Relaxed structures from a DFT study of an O vacancy holding one H in amorphous In-Ga oxide (In:Ga = 2:1)

They can include metastable forms and reference structures, such as a clean host or a free molecule. Learned potentials proposed many of the starting structures, and made any amorphous part.

A periodic cell (Ga24HIn48O107, charge +1), relaxed in HSE06:
180
Lattice="13.2038 0 0 0 13.2038 0 0 0 13.2038" pbc="T T T"
In 4.014 5.487 0.095
O 8.353 7.374 0.088
In 7.259 9.088 0.115
O 0.196 5.517 0.229
In 7.458 5.438 0.277
In 5.212 2.39 0.386
O 8.752 0.627 0.511
Ga 4.689 10.85 0.587
O 2.901 10.379 0.74
O 5.681 4.352 0.813
O 10.442 5.621 0.766
In 10.266 7.646 0.856
In 12.418 10.184 0.865
Ga 12.391 1.951 0.966
O 8.461 3.737 0.983
O 12.179 8.179 1.224
Ga 1.927 11.945 1.165
In 10.234 12.514 1.177
O 3.317 2.916 1.278
Ga 2.813 8.63 1.313
O 6.041 0.983 1.683
In 0.01 6.516 1.991
O 6.68 6.446 2.062
O 0.572 11.171 2.138
O 2.713 0.057 2.167
O 11.685 0.526 2.205
O 3.77 5.426 2.166
In 10.061 4.22 2.275
O 7.319 9.278 2.264
O 11.013 10.871 2.343
O 5.138 11.149 2.358
O 11.888 3.005 2.547
O 1.434 8.078 2.488
O 4.093 8.404 2.639
In 7.915 0.995 2.683
O 8.714 12.303 2.674
Ga 2.726 3.776 2.793
Ga 5.573 5.137 2.765
O 9.623 8.151 2.834
In 4.716 13.062 2.938
Ga 7.939 7.359 3.04
In 9.076 10.28 2.992
O 11.781 5.552 3.146
O 1.44 5.226 3.204
O 9.387 2.293 3.338
O 1.425 2.552 3.457
O 8.909 5.645 3.549
In 12.427 12.053 3.543
In 3.02 6.843 3.586
O 6.677 3.977 3.68
In 5.578 9.519 3.676
Ga 2.043 0.867 3.754
Ga 11.061 1.62 3.76
In 13.105 3.977 4.105
O 6.316 0.58 4.242
O 3.946 3.309 4.164
In 0.856 9.22 4.212
O 4.737 5.917 4.442
O 7.05 8.017 4.589
O 3.542 0.207 4.665
In 10.689 6.44 4.681
O 0.764 13.122 4.672
In 5.778 2.5 4.838
O 12.545 10.437 4.808
O 11.185 13.193 4.847
Ga 8.036 4.593 4.947
O 12.373 7.88 5.016
O 9.665 10.339 4.991
O 6.667 10.887 5.023
O 2.418 10.258 5.098
O 11.976 2.484 5.236
O 1.998 7.633 5.227
O 4.793 8.561 5.628
Ga 11.225 9.294 5.58
O 12.271 5.189 5.724
Ga 5.719 6.937 5.664
Ga 6.816 12.617 5.659
O 8.418 0.298 5.933
O 7.546 2.988 5.892
In 3.651 4.453 5.875
O 9.612 4.994 5.914
O 1.616 4.614 6.033
O 9.811 7.891 6.037
In 7.932 9.439 5.973
In 2.49 12.112 6.116
O 7.13 5.783 6.178
In 0.509 6.58 6.217
In 12.717 0.679 6.314
In 9.965 12.136 6.268
Ga 3.171 9.047 6.393
O 4.905 2.893 6.78
In 11.115 3.845 6.87
O 4.706 5.845 7.031
Ga 8.293 1.817 7.135
O 11.222 10.155 7.22
O 5.96 13.106 7.246
O 8.479 11.042 7.345
O 3.106 0.463 7.442
O 0.738 12.33 7.372
O 0.754 1.899 7.468
O 10.049 2.236 7.536
In 8.91 6.548 7.486
O 3.346 10.619 7.454
Ga 1.223 3.669 7.583
Ga 4.703 1.21 7.682
O 11.286 12.931 7.742
In 6.229 4.496 7.814
O 2.615 7.935 7.826
O 7.732 8.438 7.821
O 0.023 7.019 8.136
O 12.787 4.061 8.389
O 10.261 5.07 8.444
O 2.653 4.341 8.546
In 9.682 9.597 8.548
In 12.546 11.236 8.495
O 7.45 3.026 8.558
O 8.233 0.551 8.706
In 3.707 6.34 8.787
In 7.181 11.921 8.848
In 1.59 0.463 8.88
O 7.535 5.772 8.936
Ga 1.241 8.041 9.135
O 5.733 10.406 9.114
In 10.231 1.03 9.226
O 10.125 7.672 9.239
Ga 3.907 10.695 9.161
In 11.851 6.016 9.42
Ga 6.779 8.859 9.414
O 4.849 1.727 9.487
O 0.585 9.732 9.509
O 5.045 4.858 9.714
O 5.274 7.645 9.679
In 8.868 4.419 9.919
O 11.108 10.444 9.929
O 3.087 12.309 9.93
Ga 13.162 3.031 9.959
O 8.265 10.359 9.953
In 7.029 1.729 10.124
O 11.99 1.685 10.18
O 1.626 2.212 10.163
In 3.528 3.363 10.243
O 0.179 12.446 10.178
O 2.438 7.062 10.322
Ga 6.354 6.157 10.56
O 6.44 12.91 10.649
O 9.1 2.485 10.659
O 12.996 7.246 10.727
O 3.234 9.838 10.657
O 7.572 7.827 10.803
O 12.927 4.572 10.931
O 10.28 12.969 10.913
Ga 9.376 7.417 10.987
In 12.223 9.094 11.04
In 4.371 0.173 11.127
O 10.265 5.728 11.092
Ga 12.069 0.108 11.21
In 1.592 11.086 11.191
In 9.65 10.976 11.442
O 7.488 4.929 11.468
In 4.115 8.181 11.502
In 1.242 6.071 11.752
O 3.804 1.977 12.009
O 2.702 4.493 11.981
O 10.339 8.663 12.023
O 6.804 1.824 12.242
O 5.343 6.569 12.153
O 0.366 9.878 12.373
In 11.604 4.763 12.543
In 8.988 2.434 12.716
O 1.734 12.585 12.686
In 7.053 12.882 12.779
H 0.442 0.049 12.856
O 12.691 0.453 12.893
O 5.31 9.405 12.875
O 8.065 11.013 12.898
O 11.088 11.348 12.905
O 4.995 12.434 12.939
In 1.842 2.554 13.038
O 11.084 2.809 13.117
O 2.823 7.394 13.13

A periodic cell (Ga24HIn48O107, charge +1), relaxed in r2SCAN:
180
Lattice="13.2038 0 0 0 13.2038 0 0 0 13.2038" pbc="T T T"
O 10.971 2.987 0.117
In 4.105 5.628 0.144
In 7.284 9.169 0.129
In 7.614 5.45 0.284
O 0.152 5.629 0.321
In 5.425 2.382 0.399
O 8.867 0.693 0.52
Ga 4.655 10.861 0.599
O 10.137 5.633 0.701
In 12.378 10.137 0.727
O 2.872 10.316 0.669
O 5.68 4.403 0.785
In 10.233 7.679 0.964
Ga 12.062 1.841 1.095
O 8.33 3.619 1.058
Ga 1.827 11.827 1.052
In 10.101 12.387 1.116
O 12.152 8.174 1.301
Ga 2.812 8.613 1.328
O 6.326 0.744 1.47
O 2.437 0.119 1.926
O 6.678 6.461 1.961
O 4.18 2.168 2.09
In 13.17 6.572 2.146
O 0.491 11.107 2.075
O 11.466 0.44 2.247
O 3.581 5.115 2.152
O 10.904 10.747 2.191
In 10.018 4.17 2.252
O 7.238 9.299 2.262
O 4.971 11.226 2.383
O 1.446 8.136 2.48
O 11.935 2.894 2.638
O 4.121 8.297 2.587
In 4.655 0.086 2.719
In 7.97 1.043 2.722
Ga 5.607 5.119 2.715
O 8.696 12.311 2.741
Ga 3.07 3.426 2.839
O 9.549 8.136 2.913
In 8.975 10.283 3.034
O 11.613 5.457 3.057
Ga 7.862 7.337 3.073
O 1.473 2.612 3.276
O 9.379 2.379 3.466
O 8.793 5.633 3.524
In 12.309 12.024 3.469
Ga 1.916 0.837 3.606
O 6.635 3.88 3.619
O 1.179 5.592 3.57
In 2.978 6.762 3.621
In 5.48 9.57 3.682
Ga 11.022 1.62 3.873
In 13.139 3.974 4.148
O 6.257 0.614 4.18
O 4.833 6.007 4.22
In 0.866 9.295 4.154
O 3.436 0.223 4.483
O 3.845 3.397 4.51
In 10.605 6.425 4.617
O 7.036 8.028 4.608
O 0.645 13.163 4.57
O 12.522 10.474 4.789
In 5.674 2.494 4.87
Ga 7.981 4.506 4.881
O 12.35 7.89 4.867
O 11.141 13.185 4.875
O 2.467 10.323 4.991
O 9.673 10.338 4.997
O 6.692 10.891 4.977
O 12.001 2.495 5.297
O 2.024 7.735 5.28
Ga 11.228 9.28 5.547
Ga 5.661 6.911 5.586
O 4.783 8.573 5.609
Ga 6.78 12.64 5.579
O 12.136 5.24 5.705
O 8.391 0.309 5.898
O 7.474 2.969 5.915
O 9.528 4.922 5.866
O 9.814 7.864 6.02
In 7.923 9.439 5.977
In 2.51 12.165 6.032
O 1.379 4.483 6.067
O 7.07 5.747 6.117
In 0.473 6.571 6.064
In 12.698 0.659 6.319
In 3.425 4.237 6.309
Ga 3.146 9.069 6.342
In 9.936 12.137 6.289
O 4.944 2.827 6.915
In 11.068 3.878 6.883
O 4.642 5.821 6.951
Ga 8.305 1.809 7.139
O 11.255 10.113 7.207
O 5.952 13.036 7.225
In 8.791 6.482 7.327
O 0.759 12.334 7.329
O 3.057 0.566 7.35
O 3.366 10.669 7.359
O 8.49 11.018 7.362
O 10.066 2.237 7.549
O 0.608 1.876 7.597
Ga 4.714 1.123 7.715
Ga 1.021 3.651 7.686
In 6.234 4.445 7.764
O 11.28 12.931 7.757
O 2.716 8.03 7.887
O 7.849 8.419 7.852
O 0.108 6.962 8.061
O 2.654 4.23 8.423
O 10.217 5.239 8.391
In 12.557 11.276 8.472
O 7.505 3.034 8.565
O 12.659 4.061 8.572
In 9.72 9.586 8.559
O 8.297 0.538 8.69
In 3.787 6.412 8.773
In 7.211 11.923 8.848
In 1.586 0.461 8.892
O 7.493 5.765 8.893
Ga 1.268 8.013 9.107
O 5.761 10.391 9.056
Ga 3.932 10.688 9.065
In 10.33 1.061 9.283
In 11.876 6.063 9.402
Ga 6.848 8.884 9.422
O 0.581 9.725 9.43
O 4.894 1.642 9.509
O 5.344 7.662 9.649
O 10.467 7.894 9.557
O 5.021 4.846 9.694
O 3.134 12.314 9.822
In 8.895 4.477 9.894
O 11.106 10.602 9.903
O 8.275 10.348 9.992
In 7.105 1.703 10.104
O 1.691 2.211 10.224
Ga 13.178 3.012 10.167
In 3.594 3.284 10.213
O 0.178 12.467 10.245
O 2.493 7.031 10.335
O 12.045 1.644 10.361
Ga 6.409 6.177 10.54
O 9.204 2.555 10.618
O 3.256 9.839 10.571
O 13.09 7.27 10.666
O 7.653 7.796 10.738
O 6.531 12.877 10.687
In 12.157 9.077 10.875
O 10.246 13.089 11.021
In 4.432 0.09 11.116
O 13.021 4.58 11.093
O 10.314 5.78 11.106
In 1.586 11.045 11.084
Ga 9.441 7.509 11.154
In 9.712 11.076 11.428
Ga 12.101 0.048 11.505
O 7.519 4.938 11.47
In 4.15 8.226 11.457
In 1.233 6.202 11.852
O 2.781 4.574 11.994
O 3.95 1.95 12.063
O 5.382 6.635 12.111
O 6.92 1.865 12.187
O 10.401 8.855 12.17
O 0.366 9.809 12.271
H 2.323 3.868 12.508
In 11.591 4.875 12.612
O 2.04 12.532 12.559
In 8.994 2.471 12.673
O 5.338 9.457 12.841
O 11.393 11.676 12.782
O 5.02 12.409 12.931
In 7.105 12.92 12.868
O 12.937 0.898 12.998
O 8.268 11.086 13.031
In 1.911 1.453 13.091
O 2.833 7.379 13.125
O 8.399 7.467 13.172

A periodic cell (Ga24HIn48O107, charge +1), relaxed in HSE06:
180
Lattice="13.2038 0 0 0 13.2038 0 0 0 13.2038" pbc="T T T"
O 8.364 7.483 0.006
O 10.965 2.994 0.088
In 4.093 5.621 0.147
In 7.273 9.188 0.168
In 7.579 5.473 0.279
O 0.135 5.665 0.286
In 5.417 2.378 0.402
O 8.872 0.68 0.49
Ga 4.645 10.871 0.606
O 10.186 5.65 0.698
In 12.373 10.148 0.738
O 2.865 10.328 0.696
O 5.67 4.402 0.778
In 10.226 7.684 0.931
O 8.351 3.675 1.033
Ga 12.031 1.835 1.072
Ga 1.829 11.856 1.053
In 10.104 12.388 1.114
O 12.135 8.189 1.297
Ga 2.797 8.622 1.348
O 6.328 0.74 1.471
O 2.485 0.082 1.983
O 6.679 6.455 1.986
O 0.46 11.166 2.033
O 4.214 2.162 2.117
In 13.154 6.573 2.12
O 11.453 0.444 2.246
In 10.019 4.193 2.241
O 3.6 5.096 2.159
O 10.899 10.762 2.2
O 7.23 9.328 2.285
O 4.971 11.232 2.389
O 1.422 8.143 2.495
O 11.929 2.9 2.611
O 4.091 8.307 2.619
In 4.651 0.083 2.743
In 7.965 1.006 2.721
Ga 5.596 5.125 2.727
O 8.682 12.289 2.711
Ga 3.084 3.404 2.857
O 9.535 8.149 2.871
In 8.992 10.274 3.035
O 11.616 5.463 3.066
Ga 7.875 7.33 3.084
O 1.498 2.592 3.32
O 9.376 2.353 3.411
O 1.177 5.563 3.502
O 8.815 5.638 3.542
In 12.307 12.018 3.467
Ga 1.923 0.808 3.635
O 6.638 3.912 3.639
In 2.958 6.744 3.617
In 5.486 9.569 3.676
Ga 11.018 1.613 3.851
In 13.14 3.962 4.12
O 6.255 0.624 4.191
O 4.812 6.015 4.231
In 0.848 9.238 4.21
O 3.43 0.18 4.522
O 3.872 3.395 4.523
In 10.629 6.4 4.643
O 7.041 8.03 4.614
O 0.618 13.157 4.563
O 12.488 10.429 4.735
In 5.704 2.512 4.871
Ga 7.986 4.528 4.899
O 12.357 7.867 4.925
O 11.131 13.175 4.867
O 9.643 10.323 5.007
O 6.659 10.896 5.003
O 2.403 10.291 5.07
O 11.993 2.485 5.27
O 2.022 7.685 5.286
Ga 5.661 6.912 5.585
O 4.786 8.574 5.612
Ga 11.21 9.267 5.555
Ga 6.772 12.645 5.593
O 12.161 5.203 5.698
O 8.386 0.301 5.912
O 7.501 2.968 5.903
O 9.539 4.932 5.883
O 9.827 7.843 6.017
In 7.895 9.457 5.984
O 1.416 4.498 6.066
O 7.073 5.753 6.132
In 0.477 6.542 6.094
In 2.528 12.14 6.076
In 12.697 0.651 6.302
In 3.453 4.248 6.31
In 9.933 12.136 6.285
Ga 3.156 9.056 6.364
O 4.968 2.832 6.909
In 11.074 3.87 6.881
O 4.653 5.824 6.97
Ga 8.307 1.812 7.142
O 11.251 10.127 7.199
O 5.959 13.048 7.235
In 8.806 6.489 7.341
O 0.761 12.33 7.335
O 3.076 0.541 7.38
O 3.398 10.655 7.388
O 8.49 11.025 7.365
O 0.627 1.864 7.554
O 10.066 2.243 7.552
Ga 4.724 1.136 7.717
Ga 1.048 3.632 7.665
O 11.284 12.929 7.739
In 6.236 4.458 7.784
O 7.846 8.429 7.84
O 2.71 8.011 7.889
O 0.108 6.956 8.071
O 2.677 4.209 8.409
O 10.226 5.218 8.396
O 12.688 4.057 8.543
In 9.726 9.594 8.548
In 12.557 11.275 8.473
O 7.496 3.035 8.566
O 8.298 0.548 8.697
In 3.799 6.425 8.786
In 1.586 0.465 8.882
O 7.507 5.765 8.894
In 7.222 11.933 8.855
Ga 1.264 8.016 9.109
O 5.777 10.406 9.088
Ga 3.947 10.701 9.097
In 10.328 1.063 9.268
In 11.872 6.067 9.392
Ga 6.857 8.89 9.421
O 0.585 9.727 9.433
O 4.905 1.66 9.501
O 10.435 7.868 9.49
O 5.019 4.859 9.692
O 5.344 7.675 9.665
O 3.148 12.324 9.85
In 8.895 4.477 9.9
O 11.117 10.571 9.898
O 8.295 10.355 9.978
In 7.109 1.712 10.111
Ga 13.181 3.023 10.139
O 1.691 2.227 10.175
In 3.603 3.282 10.206
O 0.188 12.468 10.232
O 12.049 1.654 10.318
O 2.487 7.036 10.336
Ga 6.41 6.193 10.545
O 9.19 2.561 10.63
O 3.255 9.844 10.592
O 13.078 7.275 10.66
O 7.66 7.796 10.728
O 6.533 12.901 10.681
In 12.178 9.088 10.89
O 10.279 13.06 10.971
In 4.441 0.119 11.123
O 13.007 4.587 11.069
O 10.313 5.778 11.088
Ga 9.451 7.503 11.095
In 1.596 11.069 11.102
In 9.713 11.066 11.419
Ga 12.102 0.066 11.463
O 7.522 4.965 11.469
In 4.147 8.233 11.479
In 1.226 6.197 11.83
O 3.996 1.981 12.032
O 2.775 4.586 11.993
O 5.357 6.628 12.108
O 10.403 8.805 12.13
O 6.923 1.869 12.195
O 0.357 9.845 12.272
H 2.327 3.87 12.494
In 11.59 4.877 12.593
O 2.032 12.56 12.569
In 8.981 2.48 12.683
O 11.328 11.617 12.783
O 5.33 9.45 12.874
O 5.035 12.395 12.909
In 7.103 12.923 12.864
O 12.865 0.853 12.984
O 8.24 11.079 12.995
In 1.86 1.513 13.101
O 2.839 7.383 13.145

A periodic cell (Ga24HIn48O107, charge +1), relaxed in r2SCAN:
180
Lattice="13.2038 0 0 0 13.2038 0 0 0 13.2038" pbc="T T T"
In 4.049 5.443 0.015
O 10.94 3.007 0.167
In 7.289 9.183 0.167
In 5.337 2.444 0.298
In 7.572 5.492 0.276
O 0.098 5.654 0.323
O 8.867 0.729 0.535
Ga 4.666 10.823 0.638
O 10.104 5.664 0.728
In 12.384 10.144 0.719
O 2.878 10.296 0.692
O 5.689 4.442 0.893
In 10.235 7.705 1
Ga 12.063 1.895 1.128
O 8.309 3.654 1.067
Ga 1.845 11.797 1.12
In 10.1 12.427 1.118
Ga 2.845 8.564 1.304
O 6.286 0.794 1.432
O 12.139 8.209 1.383
O 2.44 0.109 1.925
O 6.73 6.526 1.969
O 4.165 2.227 2.06
O 3.512 5.148 2.127
O 0.497 11.059 2.12
O 11.517 0.452 2.212
In 13.172 6.571 2.154
O 10.896 10.78 2.158
In 9.991 4.199 2.267
O 7.232 9.376 2.279
O 4.959 11.274 2.402
O 1.465 8.111 2.464
O 4.123 8.342 2.613
In 4.631 0.149 2.68
In 7.936 1.097 2.686
O 11.948 2.905 2.68
Ga 5.632 5.172 2.691
O 8.711 12.374 2.761
Ga 3.095 3.476 2.863
O 9.542 8.194 2.928
In 8.969 10.337 3.042
O 11.605 5.459 3.062
Ga 7.886 7.364 3.114
O 1.481 2.646 3.236
O 9.387 2.388 3.452
In 12.318 12.033 3.469
Ga 1.913 0.866 3.574
O 6.647 3.933 3.643
O 8.811 5.669 3.558
In 2.982 6.767 3.605
O 1.139 5.639 3.67
In 5.473 9.612 3.695
Ga 11.023 1.636 3.886
In 0.873 9.31 4.112
O 6.247 0.662 4.162
In 13.149 3.97 4.173
O 4.855 6.05 4.172
O 3.433 0.275 4.475
O 3.839 3.431 4.548
In 10.63 6.429 4.639
O 7.039 8.066 4.623
O 0.645 13.2 4.563
O 12.524 10.478 4.781
In 5.678 2.539 4.874
Ga 7.977 4.548 4.902
O 12.355 7.893 4.868
O 11.142 13.197 4.857
O 2.46 10.359 4.968
O 9.681 10.364 5.004
O 6.693 10.932 4.992
O 12.011 2.489 5.327
O 2.033 7.769 5.267
Ga 11.237 9.286 5.546
Ga 5.645 6.934 5.569
O 4.787 8.605 5.616
Ga 6.76 12.691 5.569
O 12.145 5.233 5.717
O 8.378 0.343 5.9
O 7.478 3.006 5.929
O 9.528 4.94 5.894
In 0.5 6.563 6.034
O 9.822 7.88 6.02
In 7.922 9.469 5.987
In 2.526 12.198 6.012
O 1.377 4.442 6.133
O 7.063 5.792 6.13
In 12.703 0.653 6.334
Ga 3.135 9.104 6.313
In 9.918 12.168 6.268
In 3.415 4.182 6.399
O 4.979 2.831 6.938
In 11.071 3.883 6.898
O 4.596 5.839 6.899
Ga 8.296 1.841 7.148
O 11.278 10.08 7.222
O 5.942 13.076 7.228
In 8.813 6.51 7.337
O 3.378 10.7 7.338
O 0.765 12.318 7.32
O 3.057 0.592 7.364
O 8.514 11.039 7.37
O 10.064 2.244 7.562
O 0.567 1.835 7.701
Ga 1.028 3.606 7.746
O 11.273 12.92 7.748
Ga 4.709 1.158 7.766
In 6.252 4.492 7.758
O 2.72 8.094 7.878
O 7.87 8.452 7.863
O 0.137 6.913 8.051
O 10.248 5.251 8.404
O 2.666 4.058 8.515
In 12.557 11.259 8.463
O 7.501 3.062 8.579
O 12.653 4.02 8.6
In 9.732 9.591 8.566
O 8.28 0.567 8.681
In 3.856 6.531 8.736
In 7.218 11.942 8.822
In 1.603 0.411 8.899
O 7.547 5.793 8.89
O 5.764 10.424 9.047
Ga 3.925 10.642 9.05
Ga 1.277 7.967 9.114
In 10.296 1.04 9.282
In 11.903 6.033 9.423
Ga 6.868 8.925 9.444
O 0.574 9.689 9.424
O 4.873 1.645 9.58
O 5.075 4.973 9.573
O 10.494 7.913 9.601
O 5.368 7.733 9.671
O 3.113 12.273 9.834
In 8.914 4.491 9.898
O 11.123 10.605 9.919
O 8.276 10.356 9.99
In 7.095 1.734 10.113
Ga 13.109 2.965 10.188
O 2.517 7.016 10.299
O 0.182 12.449 10.261
O 11.988 1.59 10.395
O 1.604 2.083 10.42
In 3.693 3.429 10.414
Ga 6.423 6.188 10.531
O 9.202 2.563 10.634
O 3.278 9.804 10.575
O 13.133 7.216 10.669
O 7.664 7.807 10.736
O 6.588 12.871 10.671
In 12.14 9.008 10.848
O 10.193 13.053 11.016
O 12.924 4.527 11.103
O 10.309 5.808 11.127
In 1.556 10.925 11.061
In 4.52 13.181 11.062
Ga 9.432 7.523 11.197
In 9.712 11.046 11.439
O 7.549 4.948 11.47
In 4.153 8.178 11.5
Ga 12.057 13.196 11.493
H 5.036 3.602 11.794
In 1.267 6.05 11.825
O 2.666 4.503 11.993
O 5.404 6.58 12.115
O 3.761 1.598 12.201
O 6.91 1.821 12.192
O 10.412 8.912 12.196
O 0.318 9.736 12.263
In 1.788 1.233 12.437
In 11.55 4.905 12.641
O 1.852 12.365 12.573
In 8.956 2.512 12.684
O 11.484 11.8 12.801
O 5.337 9.403 12.893
O 5.074 12.302 12.885
In 7.113 12.93 12.888
O 13.019 1.13 12.96
O 2.863 7.342 13.112
O 8.303 11.104 13.058
O 8.427 7.503 13.152

A periodic cell (Ga24HIn48O107, charge +1), relaxed in HSE06:
180
Lattice="13.2038 0 0 0 13.2038 0 0 0 13.2038" pbc="T T T"
In 4.04 5.451 0.013
O 10.938 3.006 0.137
In 7.296 9.202 0.194
In 5.318 2.421 0.327
In 7.533 5.515 0.258
O 0.101 5.667 0.294
O 8.859 0.721 0.516
Ga 4.665 10.83 0.645
O 10.171 5.685 0.735
In 12.377 10.149 0.71
O 2.88 10.302 0.714
O 5.675 4.432 0.87
O 8.332 3.722 1.032
In 10.237 7.712 0.981
Ga 12.046 1.891 1.103
Ga 1.845 11.809 1.114
In 10.094 12.429 1.11
Ga 2.833 8.572 1.329
O 12.136 8.215 1.374
O 6.287 0.777 1.451
O 2.467 0.082 1.957
O 6.735 6.511 1.984
O 4.184 2.215 2.103
O 3.541 5.123 2.135
In 13.163 6.562 2.127
O 10.88 10.782 2.132
O 0.463 11.106 2.068
O 11.506 0.452 2.195
In 9.991 4.219 2.255
O 7.228 9.405 2.291
O 4.956 11.272 2.411
O 1.449 8.108 2.482
O 4.1 8.346 2.641
In 4.627 0.137 2.713
In 7.93 1.051 2.705
O 11.949 2.903 2.653
Ga 5.619 5.166 2.687
O 8.708 12.35 2.744
Ga 3.103 3.46 2.897
O 9.526 8.198 2.892
In 8.986 10.323 3.041
O 11.613 5.455 3.077
Ga 7.898 7.345 3.127
O 1.498 2.622 3.271
O 9.387 2.364 3.393
In 12.312 12.022 3.453
Ga 1.909 0.834 3.592
O 1.148 5.592 3.597
O 8.832 5.667 3.576
In 2.968 6.745 3.601
O 6.644 3.955 3.656
In 5.483 9.606 3.685
Ga 11.022 1.626 3.857
In 13.144 3.959 4.148
O 6.236 0.671 4.186
O 4.844 6.055 4.171
In 0.845 9.242 4.167
O 3.41 0.221 4.502
O 0.607 13.192 4.545
O 3.853 3.427 4.577
O 7.047 8.07 4.626
In 10.658 6.397 4.667
O 12.473 10.427 4.711
O 11.127 13.183 4.835
In 5.699 2.558 4.882
Ga 7.98 4.561 4.915
O 12.369 7.866 4.928
O 2.383 10.325 5.041
O 9.646 10.346 5.014
O 6.654 10.94 5.022
O 12 2.476 5.301
O 2.033 7.711 5.272
Ga 5.642 6.933 5.559
O 4.789 8.606 5.612
Ga 11.216 9.266 5.556
Ga 6.744 12.697 5.594
O 12.171 5.195 5.718
O 8.368 0.34 5.915
O 7.5 3.005 5.916
O 9.537 4.943 5.91
O 9.843 7.85 6.013
In 7.888 9.496 5.997
O 7.064 5.795 6.135
In 0.508 6.533 6.075
In 2.542 12.172 6.053
O 1.413 4.463 6.153
In 12.698 0.643 6.31
Ga 3.14 9.094 6.322
In 9.909 12.171 6.255
In 3.439 4.195 6.419
O 5.001 2.841 6.944
In 11.075 3.876 6.902
O 4.603 5.854 6.912
Ga 8.293 1.85 7.157
O 11.277 10.083 7.216
O 5.945 13.094 7.25
In 8.826 6.514 7.338
O 0.764 12.311 7.322
O 3.073 0.572 7.39
O 3.414 10.689 7.356
O 8.515 11.054 7.375
O 10.06 2.255 7.573
O 0.578 1.814 7.661
Ga 1.045 3.578 7.732
O 11.272 12.918 7.72
Ga 4.712 1.176 7.783
In 6.259 4.514 7.772
O 2.703 8.087 7.868
O 7.884 8.469 7.854
O 0.136 6.904 8.069
O 10.261 5.244 8.412
O 2.684 3.995 8.511
In 12.553 11.261 8.458
O 7.487 3.07 8.581
O 12.675 4.003 8.585
In 9.74 9.602 8.561
O 8.277 0.588 8.691
In 3.891 6.598 8.738
In 7.231 11.964 8.834
In 1.599 0.409 8.889
O 7.569 5.803 8.882
Ga 1.273 7.969 9.119
O 5.783 10.452 9.07
Ga 3.945 10.669 9.073
In 10.291 1.04 9.272
In 11.906 6.029 9.426
Ga 6.891 8.952 9.446
O 0.571 9.69 9.42
O 4.877 1.662 9.592
O 5.082 5.027 9.555
O 10.497 7.919 9.585
O 5.381 7.775 9.689
In 8.915 4.501 9.905
O 11.129 10.598 9.911
O 3.129 12.289 9.854
O 8.294 10.369 9.98
In 7.093 1.755 10.127
Ga 13.096 2.963 10.177
O 2.522 7.032 10.291
O 0.186 12.449 10.252
O 11.974 1.591 10.377
O 1.578 2.066 10.407
In 3.719 3.476 10.392
Ga 6.43 6.22 10.529
O 3.278 9.811 10.581
O 9.173 2.579 10.65
O 13.131 7.218 10.666
O 7.679 7.816 10.724
O 6.592 12.901 10.672
In 12.139 9.007 10.838
O 10.204 13.038 10.978
In 4.529 0.006 11.074
O 12.912 4.53 11.083
O 10.309 5.812 11.121
In 1.552 10.925 11.056
Ga 9.442 7.526 11.175
In 9.72 11.047 11.432
O 7.546 4.985 11.459
In 4.154 8.197 11.524
Ga 12.05 13.193 11.475
H 5.024 3.583 11.747
In 1.266 6.056 11.807
O 2.675 4.537 11.97
O 5.388 6.585 12.11
O 6.888 1.835 12.21
O 10.412 8.9 12.178
O 0.293 9.759 12.245
O 3.747 1.574 12.252
In 1.77 1.214 12.384
In 11.556 4.903 12.628
O 1.849 12.361 12.566
In 8.94 2.519 12.698
O 11.457 11.799 12.787
O 13.013 1.127 12.94
O 5.347 9.402 12.919
O 5.096 12.281 12.866
In 7.111 12.935 12.887
O 8.297 11.105 13.032
O 2.874 7.356 13.13
O 8.413 7.515 13.166
